Relaxed structures: InAs0.3125P0.6875/Si0.125Ge0.75Sn0.125 on In0.8125Ga0.1875P(110)

Each layer is strained to the substrate's lattice, and an alloy is one quasirandom cell.

Bulk InAs0.3125P0.6875, strained in its (110) plane (5 As, 16 In and 11 P atoms), relaxed in r2SCAN+rVV10:
32
Lattice="8.2038 0 0 0 11.602 0 0 0 8.5701" pbc="T T T"
In 4.098 5.872 1.02
In 0.006 11.586 1.022
In 4.096 0.01 1.07
As 2.046 4.318 1.058
As 6.158 4.327 1.056
In 0.005 5.902 1.071
P 2.054 10.128 1.058
P 6.149 10.13 1.057
As 0.01 1.388 3.219
P 4.09 1.385 3.22
In 6.11 2.885 3.215
P 0.007 7.265 3.222
As 4.097 7.259 3.222
In 2.013 8.784 3.214
In 6.193 8.774 3.218
In 2.092 2.923 3.26
In 4.102 -0.001 5.357
P 2.047 4.331 5.373
As 6.158 4.33 5.371
In 4.062 5.837 5.407
In 0.04 5.866 5.358
P 2.054 10.127 5.37
P 6.149 10.127 5.37
In -0.001 11.575 5.404
P 0.01 1.394 7.492
P 4.092 1.387 7.492
In 6.155 2.837 7.497
In 2.049 2.876 7.455
P 0.006 7.265 7.491
P 4.096 7.273 7.49
In 2.053 8.74 7.499
In 6.151 8.73 7.494

Bulk Si0.125Ge0.75Sn0.125, strained in its (110) plane (24 Ge, 4 Si and 4 Sn atoms), relaxed in r2SCAN+rVV10:
32
Lattice="8.2038 0 0 0 11.602 0 0 0 8.0717" pbc="T T T"
Ge 6.215 4.458 0.899
Ge 4.086 5.742 0.914
Ge 4.084 11.481 0.91
Sn 0.021 0.031 1.009
Ge 1.983 4.382 0.987
Si 0.01 5.865 1.003
Ge 2.092 10.056 0.966
Ge 6.114 10.078 0.984
Sn 4.011 1.388 3.021
Sn 6.246 2.973 3.034
Si 0.006 7.242 3.004
Sn 4.1 7.233 3.048
Ge 1.949 8.715 3.035
Ge 6.259 8.71 3.04
Si 0.102 1.478 3.131
Ge 1.96 3 3.074
Ge 0.036 5.843 5.05
Ge 0.025 0.029 5.058
Si 2.025 4.378 5.073
Ge 6.165 4.455 5.147
Ge 4.052 5.714 5.142
Ge 2.013 10.128 5.085
Ge 6.202 10.15 5.066
Ge 4.093 11.489 5.135
Ge 0.001 1.546 6.977
Ge 2.035 2.93 7.025
Ge 6.162 2.92 7.046
Ge 4.08 7.24 7.042
Ge 2.039 8.642 7.05
Ge 6.165 8.641 7.046
Ge 4.096 1.45 7.059
Ge 0.02 7.245 7.086

A superlattice of the two layers (10 As, 48 Ge, 32 In, 22 P, 8 Si and 8 Sn atoms), relaxed in r2SCAN:
128
Lattice="8.2038 0 0 0 11.602 0 0 0 33.2837" pbc="T T T"
As 2.061 4.206 1.002
As 6.146 4.195 1.043
In 4.108 5.817 1.011
In 8.202 5.806 1.047
P 2.057 10.032 1.002
P 6.144 10.014 0.988
In 8.201 11.52 0.971
In 4.101 11.573 1.036
As 0.012 1.212 3.235
In 6.108 2.703 3.192
In 2.092 2.754 3.212
P 0.008 7.107 3.236
In 2.013 8.633 3.165
In 6.191 8.618 3.169
P 4.087 1.211 3.261
As 4.094 7.104 3.264
P 2.045 4.169 5.335
As 6.16 4.173 5.337
P 2.051 9.959 5.345
P 6.152 9.96 5.342
In 0.042 5.711 5.373
In 4.061 5.672 5.434
In 0.001 11.411 5.421
In 4.101 11.43 5.391
In 2.049 2.721 7.43
P 0.01 1.239 7.496
P 4.092 1.231 7.51
In 6.156 2.683 7.467
P 0.006 7.092 7.515
P 4.096 7.106 7.508
In 2.05 8.569 7.474
In 6.154 8.56 7.471
As 2.044 4.148 9.621
As 6.16 4.166 9.602
In 4.095 5.705 9.606
P 2.051 9.961 9.601
P 6.153 9.964 9.606
In 0.007 11.423 9.589
In 4.095 11.441 9.648
In 0.008 5.739 9.678
In 6.11 2.7 11.74
As 0.01 1.205 11.795
P 4.09 1.204 11.805
In 2.091 2.743 11.82
P 0.008 7.102 11.838
As 4.096 7.117 11.791
In 2.008 8.634 11.763
In 6.198 8.621 11.774
As 6.14 4.145 13.886
P 2.063 4.155 13.927
P 6.144 9.943 13.947
P 2.059 9.961 13.929
In 0.035 5.657 13.961
In 4.066 5.667 13.951
In 8.198 11.402 13.992
In 4.108 11.451 13.968
P 0.008 1.361 15.996
P 4.093 1.277 16.114
In 6.15 2.818 16.123
In 2.052 2.854 16.119
P 0.015 7.08 16.135
P 4.092 7.068 16.072
In 2.061 8.587 16.065
In 6.148 8.583 16.105
Ge 6.235 4.589 18.043
Ge 4.086 5.82 18.059
Si 0.011 5.983 18.134
Ge 2.092 10.145 18.133
Ge 4.077 11.558 18.072
Sn 0.034 0.115 18.175
Ge 1.962 4.504 18.172
Ge 6.118 10.197 18.163
Sn 4.01 1.566 20.122
Si 0.006 7.404 20.124
Si 0.106 1.653 20.249
Sn 6.248 3.144 20.193
Sn 4.102 7.397 20.152
Ge 1.946 8.867 20.214
Ge 6.263 8.867 20.217
Ge 1.959 3.172 20.256
Ge 4.092 0.053 22.244
Ge 0.022 0.187 22.175
Si 2.025 4.541 22.244
Ge 0.034 5.998 22.173
Ge 2.013 10.29 22.245
Ge 6.199 10.31 22.228
Ge 6.165 4.61 22.314
Ge 4.054 5.876 22.259
Ge 0.002 1.699 24.105
Ge 4.093 1.609 24.182
Ge 2.032 3.09 24.184
Ge 6.163 3.073 24.211
Ge 0.017 7.409 24.209
Ge 4.08 7.406 24.168
Ge 2.038 8.81 24.212
Ge 6.165 8.808 24.207
Ge 4.083 0.044 26.114
Ge 6.214 4.614 26.135
Ge 4.086 5.9 26.111
Sn 0.02 0.193 26.221
Ge 1.98 4.546 26.207
Si 0.008 6.025 26.196
Ge 2.093 10.215 26.209
Ge 6.111 10.237 26.221
Sn 4.008 1.558 28.222
Si 0.005 7.396 28.189
Si 0.101 1.659 28.333
Ge 1.961 3.175 28.297
Sn 6.24 3.15 28.293
Sn 4.101 7.364 28.262
Ge 1.954 8.855 28.271
Ge 6.255 8.853 28.27
Ge 0.028 0.195 30.24
Ge 0.041 6.028 30.237
Ge 4.089 0.039 30.322
Si 2.012 4.549 30.305
Ge 2.008 10.298 30.302
Ge 6.206 10.333 30.27
Ge 6.18 4.635 30.424
Ge 4.049 5.884 30.392
Ge 0.003 1.574 32.244
Ge 4.097 1.579 32.241
Ge 2.03 2.975 32.165
Ge 6.171 2.965 32.223
Ge 6.171 8.805 32.233
Ge 0.011 7.41 32.265
Ge 4.089 7.443 32.272
Ge 2.033 8.807 32.274
